Relaxed surfaces of Na8Si7O18 (R-3m)

Miller indices refer to the conventional cell with roughly a = 10.0 Å, c = 13.2 Å. A slab's termination, or an adsorbate's site, needn't be the most stable one. Unless it was free, the lattice is the bulk crystal's, which may come from another functional.

A (10-14) slab (48 Na, 108 O and 42 Si atoms), relaxed in r2SCAN+rVV10 with the first 72 atoms held:
198
Lattice="9.8744 0 0 0 12.1925 0 0 0 32.9937" pbc="T T F"
O 4.937 9.07 13.442
Na 2.469 2.491 13.468
Na 7.406 2.491 13.468
O 0 8.105 13.494
Na 2.469 8.588 13.468
Na 7.406 8.588 13.468
Si 2.306 11.597 13.631
Si 7.569 11.597 13.631
O 1.235 4.864 13.694
O 8.639 4.864 13.694
O 1.312 0.617 14.178
O 8.563 0.617 14.178
O 3.304 6.425 14.444
O 6.571 6.425 14.444
O 0 2.863 14.452
Na 4.937 1.469 14.793
Si 0 1.316 14.919
Si 0 4.589 14.982
Na 4.937 4.589 14.982
Si 0 7.862 15.046
O 2.623 10.685 14.982
Na 4.937 10.685 14.982
O 7.251 10.685 14.982
Na 4.937 7.709 15.172
O 3.304 2.753 15.521
O 6.571 2.753 15.521
O 0 6.315 15.513
O 1.312 8.561 15.787
O 8.563 8.561 15.787
O 1.235 4.314 16.27
O 8.639 4.314 16.27
Si 2.306 9.773 16.334
Si 7.569 9.773 16.334
O 4.937 0.108 16.523
Na 2.469 0.59 16.497
Na 7.406 0.59 16.497
O 0 1.073 16.471
Na 2.469 6.687 16.497
Na 7.406 6.687 16.497
Si 2.631 3.6 16.66
Si 7.243 3.6 16.66
O 3.702 9.059 16.723
O 6.172 9.059 16.723
O 3.626 4.813 17.207
O 6.249 4.813 17.207
O 4.937 7.059 17.481
O 1.633 10.62 17.473
O 8.241 10.62 17.473
Na 0 5.664 17.821
Si 4.937 5.511 17.948
Na 0 2.688 18.011
O 2.314 2.688 18.011
O 7.561 2.688 18.011
Na 0 8.784 18.011
Si 4.937 8.784 18.011
Si 4.937 12.058 18.075
Na 0 11.904 18.201
O 1.633 6.949 18.55
O 8.241 6.949 18.55
O 4.937 10.51 18.542
O 3.626 0.563 18.816
O 6.249 0.563 18.816
O 3.702 8.51 19.299
O 6.172 8.51 19.299
Si 2.631 1.776 19.362
Si 7.243 1.776 19.362
Na 2.469 4.786 19.526
Na 7.406 4.786 19.526
O 4.937 5.269 19.5
Na 2.469 10.882 19.526
Na 7.406 10.882 19.526
O 0 4.303 19.552
Na 1.666 10.764 6.713
O 0.568 8.893 7.48
O 0.25 12.182 7.534
Si 1.853 2.913 7.568
Si 7.684 3.184 7.564
O 8.919 8.788 7.643
Na 6.626 8.311 7.703
Na 2.76 7.963 7.776
O 4.666 9.316 7.964
O 8.546 4.435 8.131
O 3.36 10.092 8.058
O 1.236 4.282 8.226
O 0.098 6.717 8.568
O 2.585 2.182 8.88
O 7.214 2.343 8.92
Si 9.853 5.172 8.896
Na 4.949 5.535 8.937
Si 0.006 11.743 9.009
Si 9.843 8.405 9.059
Na 4.882 11.227 9.122
Na 4.887 2.111 9.229
O 6.71 6.62 9.366
O 3.133 6.454 9.466
O 9.834 10.204 9.549
O 8.477 0.153 9.68
O 1.198 0.185 9.999
O 1.322 8.26 10.172
Si 2.277 1.356 10.319
Si 7.548 1.357 10.253
O 8.642 8.177 10.305
Na 2.423 10.411 10.301
O 4.967 3.942 10.444
Na 2.386 4.394 10.4
Na 7.457 4.394 10.435
O 9.781 4.857 10.444
Na 7.533 10.442 10.469
O 3.694 0.636 10.649
O 6.126 0.658 10.606
Si 2.635 7.398 10.614
Si 7.24 7.408 10.611
O 3.636 8.57 11.181
O 6.286 8.629 11.176
O 8.22 2.182 11.41
O 1.733 2.341 11.415
O 4.944 10.846 11.42
Na 0.041 9.489 11.806
Si 4.921 0.369 11.946
O 7.526 6.459 11.938
Si 4.939 9.289 11.879
Na 9.848 0.333 11.971
Si 4.93 3.679 12.003
Na 9.844 6.422 12.027
O 2.258 6.517 11.972
Na 9.869 3.477 12.14
O 4.925 2.121 12.436
O 1.672 10.735 12.489
O 8.258 10.747 12.509
O 3.628 4.393 12.734
O 6.242 4.349 12.769
O 3.705 0.127 13.244
O 6.181 0.127 13.216
Si 2.623 5.589 13.3
Si 7.233 5.567 13.307
O 8.642 1.053 19.75
Si 2.296 7.806 19.687
Si 7.56 7.784 19.694
O 1.244 1.054 19.778
O 1.305 9.024 20.225
O 8.566 8.98 20.259
O 3.321 2.626 20.485
O 6.61 2.639 20.505
O 9.862 11.252 20.557
Na 4.932 9.897 20.854
Na 4.91 0.848 21.023
Si 9.858 0.812 21.048
O 7.195 6.856 21.022
Na 4.907 6.951 20.967
Si 9.867 9.695 20.991
Si 0.002 4.084 21.114
O 2.589 6.914 21.055
Na 4.978 3.884 21.188
O 0.007 2.528 21.574
O 6.67 11.032 21.579
O 3.283 11.191 21.583
O 1.349 4.744 21.818
O 8.574 4.803 21.813
O 8.631 0.545 22.345
O 1.189 0.523 22.388
Si 2.303 5.965 22.383
Si 7.572 5.976 22.38
Na 2.596 2.931 22.525
O 4.844 8.517 22.549
O 0.029 9.431 22.55
Na 2.52 8.979 22.558
Na 7.323 8.979 22.593
Na 7.36 2.962 22.692
O 3.705 5.197 22.689
Si 2.611 12.016 22.741
Si 7.214 12.018 22.675
O 6.259 5.114 22.822
O 6.135 0.996 22.995
O 3.54 1.028 23.314
O 4.897 3.17 23.445
O 8.07 6.919 23.528
O 1.772 6.753 23.628
Na 9.824 11.262 23.765
Na 9.819 2.146 23.872
Si 4.906 4.968 23.935
Si 4.943 1.631 23.984
Na 0.012 7.838 24.057
Si 4.916 8.201 24.098
O 2.277 11.03 24.074
O 7.522 11.192 24.114
O 5.035 6.656 24.426
O 6.173 9.091 24.768
O 8.297 3.281 24.935
O 3.609 8.938 24.863
O 9.604 4.057 25.029
Na 7.697 5.41 25.218
Na 1.689 5.062 25.291
O 3.982 4.585 25.351
Si 2.747 10.189 25.43
Si 6.79 10.461 25.425
O 5.187 1.192 25.46
O 5.506 4.48 25.513
Na 6.603 2.609 26.281
